Relaxed crystal structures

Y2CdSe4 (P2/m), relaxed in HSEsol:
{"group": "P2/m", "cell": {"a": 6.964, "b": 4.09, "c": 6.727, "beta": 106.84}, "sites": [["Cd", "1a", 0, 0, 0], ["Y", "1g", 0.5, 0, 0.5], ["Y", "1f", 0, 0.5, 0.5], ["Se", "2m", 0.7643, 0, 0.2534], ["Se", "2n", 0.2633, 0.5, 0.2486]]}

CaY2Se4 (P2/m), relaxed in HSEsol:
{"group": "P2/m", "cell": {"a": 6.968, "b": 4.091, "c": 7.115, "beta": 107.93}, "sites": [["Ca", "1a", 0, 0, 0], ["Y", "1g", 0.5, 0, 0.5], ["Y", "1f", 0, 0.5, 0.5], ["Se", "2m", 0.7591, 0, 0.2678], ["Se", "2n", 0.2587, 0.5, 0.2578]]}

SrY2Se4 (P2/m), relaxed in HSEsol:
{"group": "P2/m", "cell": {"a": 6.983, "b": 4.138, "c": 7.476, "beta": 107.53}, "sites": [["Sr", "1a", 0, 0, 0], ["Y", "1g", 0.5, 0, 0.5], ["Y", "1f", 0, 0.5, 0.5], ["Se", "2m", 0.762, 0, 0.2812], ["Se", "2n", 0.263, 0.5, 0.272]]}

SrLa2Se4 (P2/m), relaxed in HSEsol:
{"group": "P2/m", "cell": {"a": 7.43, "b": 4.371, "c": 7.483, "beta": 108.29}, "sites": [["Sr", "1a", 0, 0, 0], ["La", "1g", 0.5, 0, 0.5], ["La", "1f", 0, 0.5, 0.5], ["Se", "2m", 0.7641, 0, 0.2756], ["Se", "2n", 0.257, 0.5, 0.2614]]}

Sr2ThSe4 (Cmmm), relaxed in HSEsol:
{"group": "Cmmm", "cell": {"a": 8.801, "b": 12.377, "c": 4.334}, "sites": [["Th", "2a", 0, 0, 0], ["Sr", "4f", 0.25, 0.25, 0.5], ["Se", "4i", 0, 0.2339, 0], ["Se", "4h", 0.2199, 0, 0.5]]}

BaY2Se4 (P2/m), relaxed in HSEsol:
{"group": "P2/m", "cell": {"a": 6.985, "b": 4.183, "c": 7.873, "beta": 106.97}, "sites": [["Ba", "1a", 0, 0, 0], ["Y", "1g", 0.5, 0, 0.5], ["Y", "1f", 0, 0.5, 0.5], ["Se", "2m", 0.7659, 0, 0.2939], ["Se", "2n", 0.2674, 0.5, 0.2863]]}

BaY2Se4 (C2/m), relaxed in HSEsol:
{"group": "I2/m", "cell": {"a": 7.052, "b": 4.185, "c": 15.792, "beta": 107.22}, "sites": [["Ba", "2a", 0, 0, 0], ["Y", "4i", 0.5046, 0, 0.2476], ["Se", "4i", 0.7749, 0, 0.1488], ["Se", "4i", 0.7582, 0, 0.6437]]}

BaLu2Se4 (P2/m), relaxed in HSEsol:
{"group": "P2/m", "cell": {"a": 6.855, "b": 4.112, "c": 7.866, "beta": 106.75}, "sites": [["Ba", "1a", 0, 0, 0], ["Lu", "1g", 0.5, 0, 0.5], ["Lu", "1f", 0, 0.5, 0.5], ["Se", "2m", 0.7655, 0, 0.2961], ["Se", "2n", 0.2693, 0.5, 0.29]]}

BaY2Se4 (Pm), relaxed in HSEsol:
{"group": "Pm", "cell": {"a": 7.038, "b": 4.168, "c": 8.043, "beta": 108.43}, "sites": [["Ba", "1a", 0, 0, 0.003], ["Y", "1a", 0.822, 0, 0.4804], ["Y", "1b", 0.3313, 0.5, 0.5175], ["Se", "1a", 0.4133, 0, 0.3064], ["Se", "1b", 0.9225, 0.5, 0.28], ["Se", "1a", 0.222, 0, 0.7077], ["Se", "1b", 0.7492, 0.5, 0.701]]}
